Relaxed structures: Fm-3m Pt(111) on P63/m Sr3GaN3(0001)

7 cells of Pt(111) on 1 of Sr3GaN3(0001), with [3-1-2] along [11-20]; the film is strained by +2.5% and +2.5% in the plane and −3.0% along its normal. The learned potential PET-MAD placed the film on the substrate, for up to three pairs of terminations. DFT then relaxed up to 6 Å on each side of the interface, with the rest of the substrate held and the rest of the film rigid, and the same atoms of each slab alone.

The interface (Ga9N27Pt42Sr27), relaxed in r2SCAN+rVV10:
105
Lattice="7.5487 0 0 -3.7743 6.5373 0 0 0 50.4" pbc="T T F"
Ga 3.77 2.177 7.618
N 2.725 0.563 7.782
N 5.687 2.08 7.785
Sr 0.81 2.263 7.767
N 2.894 3.886 7.785
Sr -2.224 4.703 7.769
Sr 1.408 6.108 7.766
Sr 2.437 0.483 10.417
Sr 5.912 1.869 10.418
N 0.778 2.618 10.392
Sr 2.974 4.186 10.418
Ga -0.002 4.359 10.382
N -1.901 4.553 10.392
N 1.117 5.906 10.393
N 2.675 0.616 13.109
N 5.677 2.008 13.109
Ga 3.774 2.179 13.109
Sr 0.797 2.339 13.109
N 2.971 3.913 13.109
Sr -2.147 4.678 13.109
Sr 1.35 6.058 13.109
Sr 2.424 0.479 15.81
Sr 5.922 1.86 15.81
N 0.804 2.625 15.81
Sr 2.977 4.199 15.81
Ga 0 4.358 15.81
N -1.903 4.529 15.81
N 1.099 5.921 15.81
N 2.675 0.616 18.51
N 5.677 2.008 18.51
Ga 3.774 2.179 18.51
Sr 0.797 2.339 18.51
N 2.971 3.913 18.51
Sr -2.147 4.678 18.51
Sr 1.35 6.058 18.51
Sr 2.424 0.479 21.211
Sr 5.922 1.86 21.211
N 0.804 2.625 21.211
Sr 2.977 4.199 21.211
Ga 0 4.358 21.211
N -1.903 4.529 21.211
N 1.099 5.921 21.211
N 2.675 0.616 23.911
N 5.677 2.008 23.911
Ga 3.774 2.179 23.911
Sr 0.797 2.339 23.911
N 2.971 3.913 23.911
Sr -2.147 4.678 23.911
Sr 1.35 6.058 23.911
Sr 2.458 0.485 26.608
Sr 5.897 1.883 26.607
N 0.785 2.618 26.577
Sr 2.966 4.162 26.607
Ga -0.001 4.356 26.586
N -1.899 4.544 26.577
N 1.111 5.905 26.577
Sr 0.723 2.234 29.222
Sr -2.202 4.787 29.221
Sr 1.474 6.041 29.22
N 2.719 0.574 29.256
N 5.684 2.059 29.252
N 2.916 3.883 29.253
Ga 3.773 2.172 29.442
Pt 2.664 0.811 31.452
Pt 5.5 1.889 31.452
Pt 3.152 3.809 31.452
Pt 3.772 6.525 31.752
Pt 0.514 2.833 31.97
Pt -1.57 4.652 31.966
Pt 1.049 5.549 31.964
Pt 3.776 2.161 33.729
Pt 5.944 0.376 33.966
Pt 1.147 1.18 33.965
Pt 4.24 4.936 33.968
Pt -1.135 3.06 34.053
Pt 1.681 4.004 34.051
Pt -0.545 5.964 34.051
Pt 4.325 0.65 36.159
Pt -0.503 1.542 36.178
Pt 2.193 2.446 36.16
Pt 4.813 3.393 36.16
Pt 0.002 4.343 36.192
Pt 2.683 5.306 36.18
Pt -2.173 6.183 36.179
Pt 2.701 0.919 38.351
Pt 5.397 1.853 38.351
Pt 0.544 2.787 38.351
Pt 3.24 3.721 38.351
Pt -1.612 4.655 38.351
Pt 1.084 5.589 38.351
Pt 3.78 6.523 38.351
Pt 5.935 0.298 40.529
Pt 1.083 1.232 40.529
Pt 3.779 2.166 40.529
Pt -1.074 3.1 40.529
Pt 1.622 4.034 40.529
Pt 4.318 4.968 40.529
Pt -0.535 5.902 40.529
Pt 4.315 0.611 42.745
Pt -0.538 1.545 42.745
Pt 2.158 2.479 42.745
Pt 4.854 3.413 42.745
Pt 0.002 4.347 42.745
Pt 2.698 5.281 42.745
Pt -2.155 6.215 42.745

The strained slab of Fm-3m Pt(111) alone (Pt42), relaxed in r2SCAN+rVV10:
42
Lattice="7.5487 0 0 -3.7743 6.5373 0 0 0 24" pbc="T T F"
Pt 2.695 0.909 6.538
Pt 5.391 1.843 6.538
Pt 0.538 2.777 6.538
Pt 3.235 3.711 6.538
Pt -1.618 4.645 6.538
Pt 1.078 5.579 6.538
Pt 3.774 6.513 6.538
Pt 5.932 0.287 8.757
Pt 1.079 1.221 8.757
Pt 3.775 2.155 8.757
Pt -1.077 3.089 8.757
Pt 1.618 4.023 8.757
Pt 4.314 4.957 8.757
Pt -0.538 5.891 8.757
Pt 4.312 0.598 10.924
Pt -0.541 1.532 10.924
Pt 2.155 2.466 10.924
Pt 4.851 3.4 10.924
Pt -0.002 4.334 10.924
Pt 2.694 5.268 10.924
Pt -2.159 6.202 10.924
Pt 2.694 0.908 13.09
Pt 5.39 1.842 13.09
Pt 0.537 2.776 13.09
Pt 3.233 3.709 13.09
Pt -1.619 4.643 13.09
Pt 1.077 5.577 13.09
Pt 3.772 6.511 13.09
Pt 5.928 0.286 15.268
Pt 1.075 1.22 15.268
Pt 3.772 2.154 15.268
Pt -1.081 3.088 15.268
Pt 1.615 4.022 15.268
Pt 4.311 4.956 15.268
Pt -0.542 5.89 15.268
Pt 4.308 0.6 17.484
Pt -0.545 1.533 17.484
Pt 2.151 2.467 17.484
Pt 4.847 3.401 17.484
Pt -0.006 4.335 17.484
Pt 2.69 5.269 17.484
Pt -2.162 6.203 17.484
